Relaxed structures: P63/mmc Tc(10-10) on Fm-3m TaN(100)

5 cells of Tc(10-10) on 6 of TaN(100), with [2-423] along [01-3]; the film is strained by +1.6% and −4.9% in the plane and +2.0% along its normal. The learned potential PET-MAD placed the film on the substrate, for up to three pairs of terminations. DFT then relaxed up to 6 Å on each side of the interface, with the rest of the substrate held and the rest of the film rigid, and the same atoms of each slab alone.

The interface (N36Ta36Tc50), relaxed in r2SCAN+rVV10:
122
Lattice="3.1032 6.2063 0 -6.2063 6.2063 0 0 0 38.4" pbc="T T F"
N -0.277 3.003 7.239
N -3.381 6.106 7.239
N -0.277 6.106 7.239
N 2.826 6.106 7.239
N -3.381 9.209 7.239
N -0.277 9.209 7.239
Ta -1.831 4.551 7.6
Ta 1.272 4.551 7.6
Ta -4.934 7.654 7.6
Ta -1.831 7.654 7.6
Ta 1.273 7.654 7.6
Ta -1.831 10.757 7.6
Ta -0.238 3.025 9.525
Ta -3.341 6.128 9.525
Ta -0.238 6.128 9.525
Ta 2.865 6.128 9.525
Ta -3.341 9.231 9.525
Ta -0.238 9.231 9.525
N -1.789 4.58 9.776
N 1.314 4.579 9.776
N -4.892 7.683 9.776
N -1.789 7.683 9.776
N 1.314 7.683 9.776
N -1.789 10.786 9.776
N -0.301 3.011 11.78
N -3.404 6.114 11.78
N -0.301 6.114 11.78
N 2.802 6.114 11.78
N -3.404 9.217 11.78
N -0.301 9.217 11.78
Ta -1.844 4.565 11.991
Ta 1.259 4.565 11.991
Ta -4.947 7.668 11.991
Ta -1.844 7.668 11.991
Ta 1.259 7.668 11.991
Ta -1.844 10.771 11.991
Ta -0.174 2.865 13.971
Ta -3.266 6.016 14.045
Ta -0.086 6.007 13.979
Ta -3.203 9.125 14.023
N -1.667 4.446 14.1
N 1.433 4.403 14.107
N -1.651 7.509 14.078
N 1.13 7.833 14.145
Ta -0.352 9.305 14.071
N -1.969 10.957 14.073
Ta 2.757 6.204 14.239
N -4.777 7.565 14.171
Ta -1.96 4.534 16.198
Ta 1.33 4.672 16.213
N -0.293 6.076 16.249
Ta -1.793 7.708 16.184
Ta -1.673 10.701 16.198
N -0.241 3.032 16.291
N -3.366 6.173 16.276
Ta -5.04 7.587 16.293
Ta 1.404 7.562 16.264
N -0.192 9.092 16.329
N -3.378 9.199 16.276
N 2.945 5.979 16.508
N -1.878 4.534 18.293
N 1.291 4.504 18.298
N -1.786 7.619 18.31
N -1.656 10.699 18.3
N -4.893 7.572 18.473
N 1.323 7.683 18.451
Ta -0.244 6.144 18.596
Ta -3.322 9.09 18.595
Ta -0.284 3.101 18.775
Ta 2.929 5.888 18.82
Ta -0.249 9.222 19.045
Ta -3.302 6.013 19.053
Tc 1.533 7.077 20.594
Tc -5.095 8.188 20.604
Tc -0.895 5.663 20.966
Tc -2.659 9.606 20.957
Tc -3.309 4.508 21.231
Tc -1.129 3.269 21.505
Tc -5.479 5.8 21.527
Tc 1.343 4.545 21.571
Tc -2.943 7.083 21.635
Tc -0.624 8.163 21.632
Tc -0.23 1.433 23.07
Tc 0.46 6.447 23.144
Tc -4.02 8.839 23.132
Tc -2.035 5.196 23.398
Tc -1.537 10.1 23.383
Tc 0.087 3.925 23.924
Tc 2.555 5.149 23.921
Tc -2.399 2.685 23.952
Tc -4.268 6.408 23.966
Tc -1.779 7.645 24.051
Tc 1.003 2.056 25.576
Tc -3.334 4.537 25.646
Tc -0.817 5.774 25.645
Tc 1.638 7.026 25.576
Tc -2.748 9.509 25.643
Tc -1.161 3.299 26.376
Tc 1.321 4.54 26.376
Tc -5.506 5.781 26.376
Tc -3.023 7.022 26.376
Tc -0.54 8.264 26.376
Tc -0.233 1.434 27.995
Tc -2.095 5.158 27.995
Tc 0.388 6.399 27.995
Tc -3.957 8.882 27.995
Tc -1.474 10.123 27.995
Tc -2.402 2.677 28.827
Tc 0.081 3.918 28.827
Tc 2.563 5.16 28.827
Tc -4.264 6.401 28.827
Tc -1.781 7.642 28.827
Tc 1.01 2.055 30.379
Tc -3.334 4.538 30.379
Tc -0.852 5.779 30.379
Tc 1.631 7.02 30.379
Tc -2.714 9.503 30.379
Tc -1.165 3.295 31.1
Tc 1.317 4.536 31.1
Tc -5.51 5.778 31.1
Tc -3.027 7.019 31.1
Tc -0.544 8.26 31.1

The strained slab of P63/mmc Tc(10-10) alone (Tc50), relaxed in r2SCAN+rVV10:
50
Lattice="3.1032 6.2063 0 -6.2063 6.2063 0 0 0 24" pbc="T T F"
Tc 0.992 2.099 6.936
Tc -3.352 4.582 6.936
Tc -0.87 5.823 6.935
Tc 1.613 7.064 6.936
Tc -2.732 9.546 6.935
Tc -1.177 3.342 7.656
Tc 1.306 4.583 7.656
Tc -5.521 5.825 7.656
Tc -3.038 7.066 7.656
Tc -0.556 8.307 7.656
Tc -0.252 1.477 9.214
Tc -2.114 5.201 9.214
Tc 0.368 6.442 9.214
Tc -3.975 8.925 9.214
Tc -1.494 10.166 9.214
Tc -2.425 2.718 10.006
Tc 0.057 3.959 10.007
Tc 2.539 5.2 10.007
Tc -4.287 6.441 10.007
Tc -1.805 7.683 10.007
Tc 0.996 2.101 11.635
Tc -3.348 4.584 11.635
Tc -0.866 5.825 11.635
Tc 1.617 7.067 11.635
Tc -2.728 9.549 11.636
Tc -1.177 3.342 12.397
Tc 1.306 4.584 12.397
Tc -5.521 5.825 12.397
Tc -3.039 7.066 12.397
Tc -0.556 8.307 12.397
Tc -0.249 1.478 14.016
Tc -2.111 5.202 14.016
Tc 0.372 6.443 14.016
Tc -3.972 8.926 14.016
Tc -1.49 10.167 14.016
Tc -2.417 2.721 14.848
Tc 0.065 3.962 14.848
Tc 2.548 5.203 14.848
Tc -4.279 6.445 14.848
Tc -1.797 7.686 14.848
Tc 0.994 2.099 16.401
Tc -3.35 4.582 16.401
Tc -0.868 5.823 16.401
Tc 1.615 7.064 16.401
Tc -2.73 9.547 16.401
Tc -1.181 3.339 17.121
Tc 1.302 4.58 17.121
Tc -5.525 5.821 17.121
Tc -3.043 7.063 17.121
Tc -0.56 8.304 17.121
